Relaxed structures: I4/mmm ZrAl3(001) on Pmmn Cu3Sn(001)

6 cells of ZrAl3(001) on 4 of Cu3Sn(001), with [1-10] along [010]; the film is strained by +1.1% and −3.3% in the plane and +0.8% along its normal. The learned potential PET-MAD placed the film on the substrate, for up to three pairs of terminations. DFT then relaxed up to 6 Å on each side of the interface, with the rest of the substrate held and the rest of the film rigid, and the same atoms of each slab alone.

The interface (72 Al, 72 Cu, 24 Sn and 24 Zr atoms), relaxed in r2SCAN+rVV10:
192
Lattice="0 5.4595 0 -17.1278 0 0 0 0 43.2" pbc="T T F"
Sn -14.988 0.001 6.741
Sn -10.706 0.001 6.741
Sn -6.424 0.001 6.741
Sn -2.142 0.001 6.741
Cu -14.987 2.728 7.144
Cu -10.705 2.728 7.144
Cu -6.423 2.728 7.144
Cu -2.141 2.728 7.144
Cu -17.126 1.388 7.664
Cu -12.844 1.388 7.664
Cu -8.562 1.388 7.664
Cu -4.28 1.388 7.664
Cu -12.846 4.071 7.667
Cu -8.564 4.071 7.667
Cu -4.282 4.071 7.667
Cu 0 4.071 7.667
Cu -14.987 1.312 9.188
Cu -10.705 1.312 9.188
Cu -6.423 1.312 9.188
Cu -2.141 1.312 9.188
Cu -14.987 4.147 9.187
Cu -10.705 4.147 9.187
Cu -6.423 4.147 9.187
Cu -2.141 4.147 9.187
Cu -12.847 0.001 9.809
Cu -8.565 0.001 9.809
Cu -4.283 0.001 9.809
Cu -0.001 0.001 9.809
Sn -12.844 2.73 10.043
Sn -8.562 2.73 10.043
Sn -4.28 2.73 10.043
Sn 0.002 2.73 10.043
Sn -14.987 0 11.546
Sn -10.705 0 11.546
Sn -6.423 0 11.546
Sn -2.141 0 11.546
Cu -14.987 2.73 11.732
Cu -10.705 2.73 11.732
Cu -6.423 2.73 11.732
Cu -2.141 2.73 11.732
Cu -12.846 1.378 12.425
Cu -8.564 1.378 12.425
Cu -4.282 1.378 12.425
Cu 0 1.378 12.425
Cu -12.846 4.081 12.425
Cu -8.564 4.081 12.425
Cu -4.282 4.081 12.425
Cu 0 4.081 12.425
Cu -14.987 1.351 13.91
Cu -10.705 1.351 13.91
Cu -6.423 1.351 13.91
Cu -2.141 1.351 13.91
Cu -14.987 4.108 13.91
Cu -10.705 4.108 13.91
Cu -6.423 4.108 13.91
Cu -2.141 4.108 13.91
Cu -8.529 0.001 14.581
Cu -4.311 0.004 14.577
Cu -17.093 5.458 14.582
Cu -12.875 5.455 14.576
Sn -17.09 2.722 14.817
Sn -12.883 2.733 14.814
Sn -8.525 2.737 14.816
Sn -4.318 2.726 14.814
Sn -2.135 0.065 16.236
Sn -10.699 5.388 16.235
Sn -6.412 0.01 16.346
Sn -14.976 5.444 16.348
Cu -10.706 2.655 16.463
Cu -2.142 2.801 16.471
Cu -14.974 2.689 16.746
Cu -6.409 2.765 16.743
Cu -8.558 1.305 17.149
Cu -17.063 1.334 17.197
Cu -12.842 1.285 17.17
Cu -4.313 1.362 17.185
Cu -17.123 4.149 17.152
Cu -12.877 4.091 17.188
Cu -8.498 4.12 17.199
Cu -4.278 4.169 17.171
Cu -2.109 1.329 18.544
Cu -10.672 4.121 18.541
Cu -10.7 1.175 18.624
Cu -2.138 4.279 18.636
Cu -6.433 1.254 18.844
Cu -14.993 4.198 18.85
Cu -14.947 1.235 19.091
Cu -6.387 4.218 19.096
Sn -12.701 2.722 19.367
Sn -8.659 2.694 19.358
Sn -4.141 2.727 19.366
Sn -0.095 2.755 19.358
Cu -0.115 0.042 19.51
Cu -4.144 0.079 19.485
Cu -12.699 5.372 19.488
Cu -8.686 5.408 19.513
Al -10.501 1.276 21.423
Al -1.936 4.165 21.435
Zr -1.974 1.407 21.464
Zr -10.538 4.035 21.465
Al -16.207 1.335 21.593
Al -7.643 4.108 21.595
Zr -7.603 1.346 21.694
Al -4.804 1.344 21.721
Zr -16.168 4.097 21.695
Al -13.369 4.101 21.72
Zr -13.392 1.339 21.76
Zr -4.827 4.106 21.76
Al -3.326 0.002 23.692
Al -0.544 0.003 23.663
Al -14.798 2.719 23.727
Al -11.895 2.713 23.689
Al -9.109 2.714 23.659
Al -6.234 2.724 23.726
Al -3.331 2.729 23.689
Al -0.545 2.727 23.659
Al -11.89 5.442 23.691
Al -9.108 5.44 23.662
Al -6.238 5.449 23.737
Al -14.803 5.454 23.737
Zr -13.357 1.358 25.748
Zr -7.657 1.357 25.742
Zr -16.221 4.085 25.742
Zr -4.793 4.084 25.748
Al -10.502 1.349 25.837
Zr -1.935 1.362 25.757
Zr -10.499 4.08 25.756
Al -1.938 4.093 25.837
Al -16.223 1.356 25.863
Al -4.787 1.356 25.859
Al -13.351 4.086 25.858
Al -7.659 4.086 25.862
Al -14.785 2.722 28.01
Al -11.93 2.72 28.006
Al -9.075 2.722 28.01
Al -6.221 2.72 28.006
Al -3.366 2.722 28.01
Al -0.512 2.72 28.006
Al -14.785 5.449 28.006
Al -9.076 5.449 28.006
Al -3.367 5.449 28.006
Al -11.93 5.452 28.01
Al -6.221 5.452 28.01
Al -0.512 5.452 28.01
Al -13.36 1.356 30.172
Al -7.651 1.356 30.172
Al -1.942 1.356 30.172
Al -16.215 4.086 30.172
Al -10.506 4.086 30.172
Al -4.797 4.086 30.172
Zr -16.215 1.357 30.271
Zr -10.505 1.357 30.271
Zr -4.796 1.357 30.271
Zr -13.36 4.086 30.271
Zr -7.651 4.086 30.271
Zr -1.941 4.086 30.271
Al -14.791 2.724 32.312
Al -11.934 2.723 32.312
Al -9.081 2.724 32.312
Al -6.224 2.723 32.312
Al -3.372 2.724 32.312
Al -0.515 2.723 32.312
Al -14.788 5.452 32.312
Al -11.936 5.453 32.312
Al -9.079 5.452 32.312
Al -6.227 5.453 32.312
Al -3.37 5.452 32.312
Al -0.517 5.453 32.312
Zr -16.218 1.357 34.362
Zr -10.509 1.357 34.362
Zr -4.8 1.357 34.362
Zr -13.364 4.086 34.362
Zr -7.654 4.086 34.362
Zr -1.945 4.086 34.362
Al -13.365 1.355 34.458
Al -7.656 1.355 34.458
Al -1.946 1.355 34.458
Al -16.22 4.085 34.458
Al -10.51 4.085 34.458
Al -4.801 4.085 34.458
Al -14.787 2.722 36.581
Al -11.936 2.723 36.583
Al -9.078 2.722 36.581
Al -6.227 2.723 36.583
Al -3.368 2.722 36.581
Al -0.517 2.723 36.583
Al -14.79 5.453 36.583
Al -11.932 5.451 36.581
Al -9.081 5.453 36.583
Al -6.223 5.451 36.581
Al -3.372 5.453 36.583
Al -0.514 5.451 36.581

The strained slab of I4/mmm ZrAl3(001) alone (72 Al and 24 Zr atoms), relaxed in r2SCAN+rVV10:
96
Lattice="0 5.4595 0 -17.1278 0 0 0 0 28" pbc="T T F"
Al -16.2 1.354 6.46
Al -10.491 1.354 6.46
Al -4.782 1.354 6.46
Al -13.346 4.083 6.46
Al -7.637 4.083 6.46
Al -1.927 4.083 6.46
Zr -13.345 1.353 6.634
Zr -7.636 1.353 6.634
Zr -1.927 1.353 6.634
Zr -16.2 4.083 6.634
Zr -10.491 4.083 6.634
Zr -4.782 4.083 6.634
Al -14.772 2.719 8.601
Al -11.918 2.719 8.601
Al -9.063 2.719 8.601
Al -6.209 2.719 8.601
Al -3.354 2.719 8.601
Al -0.499 2.719 8.601
Al -14.773 5.448 8.601
Al -11.918 5.448 8.601
Al -9.063 5.448 8.601
Al -6.208 5.448 8.601
Al -3.354 5.448 8.601
Al -0.499 5.448 8.601
Zr -13.345 1.353 10.654
Zr -7.636 1.353 10.654
Zr -1.926 1.353 10.654
Zr -16.199 4.083 10.654
Zr -10.49 4.083 10.654
Zr -4.781 4.083 10.654
Al -16.199 1.353 10.771
Al -10.49 1.353 10.771
Al -4.78 1.353 10.771
Al -13.344 4.083 10.771
Al -7.635 4.083 10.771
Al -1.926 4.083 10.771
Al -14.771 2.719 12.922
Al -11.917 2.716 12.919
Al -9.062 2.719 12.922
Al -6.207 2.716 12.919
Al -3.352 2.719 12.922
Al -0.498 2.716 12.919
Al -14.771 5.446 12.919
Al -11.916 5.449 12.922
Al -9.062 5.446 12.919
Al -6.207 5.449 12.922
Al -3.353 5.446 12.919
Al -0.498 5.449 12.922
Al -13.347 1.353 15.085
Al -7.637 1.353 15.085
Al -1.928 1.353 15.085
Al -16.201 4.083 15.085
Al -10.492 4.083 15.085
Al -4.783 4.083 15.085
Zr -16.201 1.353 15.183
Zr -10.491 1.353 15.183
Zr -4.782 1.353 15.183
Zr -13.346 4.083 15.183
Zr -7.637 4.083 15.183
Zr -1.927 4.083 15.183
Al -14.777 2.72 17.225
Al -11.92 2.719 17.224
Al -9.067 2.72 17.225
Al -6.211 2.719 17.224
Al -3.358 2.72 17.225
Al -0.501 2.719 17.224
Al -14.774 5.449 17.224
Al -11.922 5.45 17.225
Al -9.065 5.449 17.224
Al -6.213 5.45 17.225
Al -3.356 5.449 17.224
Al -0.503 5.45 17.225
Zr -16.204 1.353 19.275
Zr -10.495 1.353 19.275
Zr -4.786 1.353 19.275
Zr -13.35 4.083 19.275
Zr -7.641 4.083 19.275
Zr -1.931 4.083 19.275
Al -13.351 1.352 19.371
Al -7.642 1.352 19.371
Al -1.933 1.352 19.371
Al -16.206 4.081 19.371
Al -10.497 4.081 19.371
Al -4.787 4.081 19.371
Al -14.773 2.718 21.494
Al -11.922 2.72 21.496
Al -9.064 2.718 21.494
Al -6.213 2.72 21.496
Al -3.354 2.718 21.494
Al -0.503 2.72 21.496
Al -14.777 5.449 21.496
Al -11.918 5.448 21.494
Al -9.067 5.449 21.496
Al -6.209 5.448 21.494
Al -3.358 5.449 21.496
Al -0.5 5.448 21.494

The interface (72 Al, 72 Cu, 24 Sn and 24 Zr atoms), relaxed in r2SCAN+rVV10:
192
Lattice="0 5.4595 0 -17.1278 0 0 0 0 43.2" pbc="T T F"
Sn -14.988 0.001 6.825
Sn -10.706 0.001 6.825
Sn -6.424 0.001 6.825
Sn -2.142 0.001 6.825
Cu -14.987 2.728 7.229
Cu -10.705 2.728 7.229
Cu -6.423 2.728 7.229
Cu -2.141 2.728 7.229
Cu -17.126 1.388 7.749
Cu -12.844 1.388 7.749
Cu -8.562 1.388 7.749
Cu -4.28 1.388 7.749
Cu -12.846 4.071 7.751
Cu -8.564 4.071 7.751
Cu -4.282 4.071 7.751
Cu 0 4.071 7.751
Cu -14.987 1.312 9.273
Cu -10.705 1.312 9.273
Cu -6.423 1.312 9.273
Cu -2.141 1.312 9.273
Cu -14.987 4.147 9.272
Cu -10.705 4.147 9.272
Cu -6.423 4.147 9.272
Cu -2.141 4.147 9.272
Cu -12.847 0.001 9.893
Cu -8.565 0.001 9.893
Cu -4.283 0.001 9.893
Cu -0.001 0.001 9.893
Sn -12.844 2.73 10.127
Sn -8.562 2.73 10.127
Sn -4.28 2.73 10.127
Sn 0.002 2.73 10.127
Sn -14.987 0 11.631
Sn -10.705 0 11.631
Sn -6.423 0 11.631
Sn -2.141 0 11.631
Cu -14.987 2.73 11.816
Cu -10.705 2.73 11.816
Cu -6.423 2.73 11.816
Cu -2.141 2.73 11.816
Cu -12.846 1.378 12.509
Cu -8.564 1.378 12.509
Cu -4.282 1.378 12.509
Cu 0 1.378 12.509
Cu -12.846 4.081 12.509
Cu -8.564 4.081 12.509
Cu -4.282 4.081 12.509
Cu 0 4.081 12.509
Cu -14.987 1.351 13.995
Cu -10.705 1.351 13.995
Cu -6.423 1.351 13.995
Cu -2.141 1.351 13.995
Cu -14.987 4.108 13.995
Cu -10.705 4.108 13.995
Cu -6.423 4.108 13.995
Cu -2.141 4.108 13.995
Cu -4.222 0 14.651
Cu -0.062 0 14.656
Cu -12.821 5.459 14.69
Cu -8.59 5.459 14.691
Sn -12.799 2.729 14.866
Sn -8.611 2.729 14.86
Sn -4.227 2.729 14.916
Sn -0.055 2.729 14.911
Sn -15.053 5.456 16.31
Sn -6.358 5.456 16.31
Cu -15 2.727 16.526
Cu -6.413 2.727 16.526
Sn -10.71 5.456 16.477
Sn -2.148 5.457 16.518
Cu -12.891 1.277 17.143
Cu -8.526 1.276 17.132
Cu -2.147 2.727 17.082
Cu -12.891 4.178 17.148
Cu -8.526 4.178 17.136
Cu -10.711 2.726 17.152
Cu -4.277 1.327 17.302
Cu -0.014 1.327 17.287
Cu -4.277 4.128 17.307
Cu -0.015 4.128 17.291
Cu -14.974 1.28 18.692
Cu -6.463 1.282 18.69
Cu -14.974 4.168 18.693
Cu -6.463 4.166 18.691
Cu -10.724 1.191 19.197
Cu -2.162 1.228 19.204
Sn -8.601 2.723 19.245
Cu -2.162 4.221 19.209
Cu -10.724 4.257 19.198
Sn -12.845 2.724 19.256
Sn -17.024 2.723 19.469
Sn -4.421 2.723 19.482
Cu -13.082 5.452 19.723
Cu -8.36 5.452 19.714
Cu -16.878 5.453 19.775
Cu -4.597 5.452 19.824
Al -14.91 1.333 21.354
Al -6.527 1.334 21.353
Al -14.911 4.106 21.355
Al -6.526 4.105 21.354
Al -12.069 1.318 21.583
Al -9.364 1.318 21.578
Al -3.475 1.352 21.625
Al -0.82 1.351 21.621
Al -12.07 4.123 21.583
Al -9.364 4.123 21.578
Al -3.475 4.09 21.626
Al -0.821 4.092 21.622
Al -16.422 2.72 23.563
Zr -13.6 2.72 23.63
Zr -7.83 2.72 23.626
Al -5.007 2.72 23.563
Zr -16.402 5.45 23.617
Al -13.566 5.45 23.589
Al -7.865 5.449 23.588
Zr -5.027 5.45 23.615
Al -10.715 2.72 23.669
Zr -2.15 2.72 23.732
Zr -10.715 5.449 23.752
Al -2.15 5.449 23.755
Al -14.997 1.352 25.724
Al -6.433 1.352 25.722
Al -14.997 4.087 25.724
Al -6.433 4.087 25.722
Al -12.162 1.356 25.755
Al -9.267 1.357 25.754
Al -3.605 1.359 25.753
Al -0.697 1.359 25.753
Al -12.162 4.083 25.755
Al -9.267 4.083 25.754
Al -3.605 4.081 25.753
Al -0.697 4.081 25.753
Zr -13.569 2.72 27.798
Zr -7.86 2.72 27.798
Zr -2.151 2.72 27.798
Zr -16.424 5.449 27.798
Zr -10.715 5.449 27.798
Zr -5.006 5.449 27.798
Al -16.424 2.72 27.898
Al -10.715 2.72 27.898
Al -5.006 2.72 27.898
Al -13.57 5.449 27.898
Al -7.861 5.449 27.898
Al -2.151 5.449 27.898
Al -14.996 1.354 30.059
Al -12.141 1.357 30.062
Al -9.287 1.354 30.059
Al -6.432 1.357 30.062
Al -3.578 1.354 30.059
Al -0.723 1.357 30.062
Al -14.996 4.087 30.062
Al -12.142 4.084 30.059
Al -9.287 4.087 30.062
Al -6.432 4.084 30.059
Al -3.577 4.087 30.062
Al -0.723 4.084 30.059
Al -13.57 2.72 32.169
Al -7.86 2.72 32.169
Al -2.151 2.72 32.169
Al -16.424 5.449 32.169
Al -10.715 5.449 32.169
Al -5.006 5.449 32.169
Zr -16.423 2.72 32.327
Zr -10.714 2.72 32.327
Zr -5.005 2.72 32.327
Zr -13.569 5.449 32.327
Zr -7.859 5.449 32.327
Zr -2.15 5.449 32.327
Al -14.998 1.358 34.356
Al -12.144 1.357 34.355
Al -9.289 1.358 34.356
Al -6.434 1.357 34.355
Al -3.579 1.358 34.356
Al -0.725 1.357 34.355
Al -14.998 4.087 34.355
Al -12.143 4.088 34.356
Al -9.289 4.087 34.355
Al -6.434 4.088 34.356
Al -3.58 4.087 34.355
Al -0.725 4.088 34.356
Zr -16.428 2.722 36.321
Zr -10.719 2.722 36.321
Zr -5.01 2.722 36.321
Zr -13.573 5.451 36.321
Zr -7.864 5.451 36.321
Zr -2.155 5.451 36.321
Al -13.576 2.724 36.477
Al -7.866 2.724 36.477
Al -2.157 2.724 36.477
Al -16.43 5.454 36.477
Al -10.721 5.454 36.477
Al -5.012 5.454 36.477

The strained slab of I4/mmm ZrAl3(001) alone (72 Al and 24 Zr atoms), relaxed in r2SCAN+rVV10:
96
Lattice="0 5.4595 0 -17.1278 0 0 0 0 28" pbc="T T F"
Al -14.994 1.349 6.55
Al -12.139 1.349 6.55
Al -9.284 1.349 6.55
Al -6.43 1.349 6.55
Al -3.575 1.349 6.55
Al -0.721 1.349 6.55
Al -14.993 4.079 6.55
Al -12.139 4.079 6.55
Al -9.284 4.079 6.55
Al -6.429 4.079 6.55
Al -3.575 4.079 6.55
Al -0.72 4.079 6.55
Al -16.421 2.714 8.652
Zr -13.566 2.714 8.701
Al -10.711 2.714 8.652
Zr -7.857 2.714 8.7
Al -5.002 2.714 8.652
Zr -2.148 2.714 8.7
Zr -16.421 5.444 8.7
Al -13.566 5.444 8.652
Zr -10.711 5.444 8.7
Al -7.857 5.444 8.652
Zr -5.002 5.444 8.7
Al -2.148 5.444 8.652
Al -14.993 1.349 10.768
Al -12.139 1.349 10.768
Al -9.284 1.349 10.768
Al -6.43 1.349 10.768
Al -3.575 1.349 10.768
Al -0.72 1.349 10.768
Al -14.993 4.079 10.768
Al -12.139 4.079 10.768
Al -9.284 4.079 10.768
Al -6.429 4.079 10.768
Al -3.575 4.079 10.768
Al -0.72 4.079 10.768
Zr -13.566 2.714 12.817
Zr -7.857 2.714 12.817
Zr -2.147 2.714 12.817
Zr -16.421 5.444 12.817
Zr -10.711 5.444 12.817
Zr -5.002 5.444 12.817
Al -16.421 2.714 12.917
Al -10.712 2.714 12.917
Al -5.002 2.714 12.917
Al -13.566 5.444 12.917
Al -7.857 5.444 12.917
Al -2.148 5.444 12.917
Al -14.993 1.349 15.077
Al -9.283 1.349 15.077
Al -3.574 1.349 15.077
Al -12.138 1.351 15.081
Al -6.428 1.351 15.081
Al -0.719 1.351 15.081
Al -14.992 4.081 15.081
Al -12.138 4.078 15.077
Al -9.283 4.081 15.081
Al -6.429 4.078 15.077
Al -3.574 4.081 15.081
Al -0.719 4.078 15.077
Al -13.566 2.714 17.188
Al -7.857 2.714 17.188
Al -2.148 2.714 17.188
Al -16.421 5.444 17.188
Al -10.712 5.444 17.188
Al -5.002 5.444 17.188
Zr -16.42 2.714 17.346
Zr -10.71 2.714 17.346
Zr -5.001 2.714 17.346
Zr -13.565 5.444 17.346
Zr -7.856 5.444 17.346
Zr -2.147 5.444 17.346
Al -14.994 1.353 19.375
Al -12.14 1.351 19.374
Al -9.285 1.353 19.375
Al -6.431 1.351 19.374
Al -3.576 1.353 19.375
Al -0.722 1.351 19.374
Al -14.995 4.081 19.374
Al -12.14 4.083 19.375
Al -9.286 4.081 19.374
Al -6.43 4.083 19.375
Al -3.576 4.081 19.374
Al -0.721 4.083 19.375
Zr -16.425 2.716 21.34
Zr -10.715 2.716 21.34
Zr -5.006 2.716 21.34
Zr -13.57 5.446 21.34
Zr -7.861 5.446 21.34
Zr -2.151 5.446 21.34
Al -13.572 2.719 21.496
Al -7.863 2.719 21.496
Al -2.154 2.719 21.496
Al -16.427 5.448 21.496
Al -10.718 5.448 21.496
Al -5.008 5.448 21.496
